Relaxed structures: Pca21 CoAsS(010) on F-43m GaP(100)

1 cell of CoAsS(010) on 2 of GaP(100), with [100] along [001]; the film is strained by −1.9% and −2.0% in the plane and +0.8% along its normal. The learned potential PET-MAD placed the film on the substrate, for up to three pairs of terminations. DFT then relaxed up to 6 Å on each side of the interface, with the rest of the substrate held and the rest of the film rigid, and the same atoms of each slab alone.

The interface (16 As, 16 Co, 14 Ga, 14 P and 16 S atoms), relaxed in r2SCAN+rVV10:
76
Lattice="3.8427 3.8427 0 -3.8427 3.8427 0 0 0 53.76" pbc="T T F"
Ga 1.922 1.923 7.244
P -1.916 3.591 7.375
P 1.925 4.096 7.375
Ga -3.838 3.842 8.822
Ga 0.003 3.841 8.823
P 0.007 1.92 10.207
P -0.002 5.763 10.206
Ga -1.92 1.922 11.554
Ga -1.917 5.763 11.562
P -1.921 3.843 12.915
P 1.921 3.843 12.915
Ga 0 0 14.273
Ga 0 3.843 14.273
P 0 1.921 15.632
P 0 5.764 15.632
Ga -1.921 1.921 16.991
Ga 1.921 1.921 16.991
P -1.921 3.843 18.349
P 1.921 3.843 18.349
Ga -0.005 0.021 19.714
Ga 0.002 3.829 19.704
P 0.007 5.762 21.04
P -0.05 1.935 21.095
Ga -1.908 5.742 22.374
Ga 1.844 5.773 22.512
P 2.277 3.789 23.751
P -1.96 3.934 23.848
Ga 0.147 3.483 24.372
S -0.316 1.372 25.709
S 0.532 6.039 25.661
Co -2.378 4.119 26.243
Co 1.602 4.229 26.241
As -1.303 6.062 26.93
As -0.379 3.193 27.036
As -3.234 4.149 28.432
As 1.525 5.08 28.431
Co -0.367 2.272 29.177
Co -0.431 6.055 29.155
S 1.541 3.246 29.782
S -1.411 4.152 29.79
S -0.389 1.326 31.217
S 0.511 6.072 31.216
Co -2.346 4.138 31.842
Co 1.547 4.185 31.841
As -0.393 3.151 32.574
As -1.312 6.075 32.574
As -3.233 4.155 34.014
As 1.529 5.073 34.013
Co -0.374 2.263 34.746
Co -0.426 6.061 34.745
S 1.53 3.249 35.37
S -1.408 4.15 35.369
S -0.389 1.326 36.81
S 0.511 6.072 36.809
Co -2.346 4.138 37.435
Co 1.547 4.185 37.434
As -0.393 3.151 38.167
As -1.312 6.075 38.167
As -3.233 4.155 39.607
As 1.529 5.073 39.606
Co -0.374 2.263 40.339
Co -0.426 6.061 40.338
S 1.53 3.249 40.963
S -1.408 4.15 40.962
S -0.39 1.318 42.4
S 0.521 6.074 42.401
Co -2.362 4.136 43.004
Co 1.548 4.203 43.005
As -0.402 3.174 43.727
As -1.335 6.085 43.728
As -3.252 4.17 45.265
As 1.515 5.097 45.269
Co -0.359 2.341 45.802
Co -0.502 6.043 45.801
S 1.547 3.194 46.522
S -1.352 4.136 46.522

The strained slab of Pca21 CoAsS(010) alone (16 As, 16 Co and 16 S atoms), relaxed in r2SCAN+rVV10:
48
Lattice="3.8427 3.8427 0 -3.8427 3.8427 0 0 0 34.56" pbc="T T F"
S -0.349 1.262 6.826
S 0.585 6.037 6.825
Co -2.401 4.125 7.559
Co 1.564 4.247 7.559
As -0.4 3.149 8.114
As -1.303 6.088 8.114
As -3.252 4.176 9.637
As 1.512 5.098 9.637
Co -0.379 2.282 10.342
Co -0.437 6.067 10.341
S 1.525 3.257 10.97
S -1.411 4.163 10.971
S -0.395 1.338 12.408
S 0.505 6.084 12.407
Co -2.352 4.149 13.033
Co 1.54 4.197 13.032
As -0.399 3.162 13.765
As -1.319 6.087 13.765
As -3.24 4.166 15.205
As 1.523 5.085 15.204
Co -0.381 2.275 15.937
Co -0.433 6.072 15.936
S 1.524 3.26 16.561
S -1.415 4.162 16.56
S -0.395 1.338 18.001
S 0.505 6.084 18
Co -2.352 4.149 18.625
Co 1.54 4.197 18.625
As -0.399 3.162 19.358
As -1.319 6.087 19.357
As -3.24 4.166 20.798
As 1.523 5.085 20.797
Co -0.381 2.275 21.53
Co -0.433 6.072 21.529
S 1.524 3.26 22.154
S -1.415 4.162 22.153
S -0.396 1.329 23.591
S 0.514 6.085 23.592
Co -2.368 4.148 24.195
Co 1.541 4.214 24.196
As -0.409 3.186 24.918
As -1.342 6.097 24.919
As -3.259 4.181 26.456
As 1.509 5.108 26.46
Co -0.365 2.353 26.992
Co -0.508 6.055 26.991
S 1.54 3.205 27.713
S -1.359 4.147 27.713

The interface (16 As, 16 Co, 14 Ga, 14 P and 16 S atoms), relaxed in r2SCAN+rVV10:
76
Lattice="3.8427 3.8427 0 -3.8427 3.8427 0 0 0 56" pbc="T T F"
P -1.919 3.831 7.517
Ga -3.376 3.841 9.21
Ga -0.467 3.842 9.214
P 0.002 1.92 10.492
P 0 5.765 10.492
Ga 1.923 1.947 11.872
Ga 1.922 5.737 11.87
P -1.922 3.842 13.214
P 1.921 3.842 13.241
Ga 0 0 14.58
Ga 0 3.843 14.58
P 0 1.921 15.939
P 0 5.764 15.939
Ga -1.921 1.921 17.298
Ga 1.921 1.921 17.298
P -1.921 3.843 18.656
P 1.921 3.843 18.656
Ga 0 0 20.015
Ga 0 3.843 20.015
P -0.024 1.923 21.356
P 0.005 5.764 21.391
Ga 1.885 1.909 22.696
Ga -1.905 1.946 22.764
P 1.937 3.814 24.056
P -1.924 3.889 24.131
Ga 0.056 3.76 25.41
Ga 3.816 3.859 25.441
P -0.224 1.906 26.646
S -0.088 6.706 27.555
S 0.941 4.106 27.683
Co 1.724 2.123 28.221
Co -1.934 2.044 28.274
As -1.022 4.036 28.901
As -0.073 1.011 29.009
As 1.81 2.974 30.403
As 0.928 5.906 30.409
Co -0.073 0.148 31.148
Co -0.125 3.988 31.125
S -1.097 2.059 31.761
S -2.013 4.993 31.757
S 0.808 3.978 33.191
S -0.092 6.917 33.192
Co 1.843 2.09 33.816
Co 1.794 5.886 33.817
As -0.096 1.056 34.549
As -1.016 3.98 34.549
As 1.826 2.979 35.988
As 0.906 5.903 35.989
Co -0.077 0.169 36.721
Co -0.13 3.966 36.72
S -1.112 2.055 37.344
S -2.016 4.997 37.345
S 0.808 3.978 38.784
S -0.092 6.917 38.785
Co 1.843 2.09 39.409
Co 1.794 5.886 39.41
As -0.096 1.056 40.142
As -1.016 3.98 40.142
As 1.826 2.979 41.581
As 0.906 5.903 41.582
Co -0.077 0.169 42.314
Co -0.13 3.966 42.313
S -1.112 2.055 42.937
S -2.016 4.997 42.938
S 0.817 3.979 44.376
S -0.093 6.909 44.375
Co 1.844 2.108 44.98
Co 1.778 5.884 44.979
As -0.105 1.08 45.702
As -1.038 3.99 45.703
As 1.812 3.002 47.244
As 0.887 5.918 47.24
Co -0.062 0.246 47.777
Co -0.205 3.949 47.776
S -1.056 2.041 48.497
S -1.999 4.942 48.497
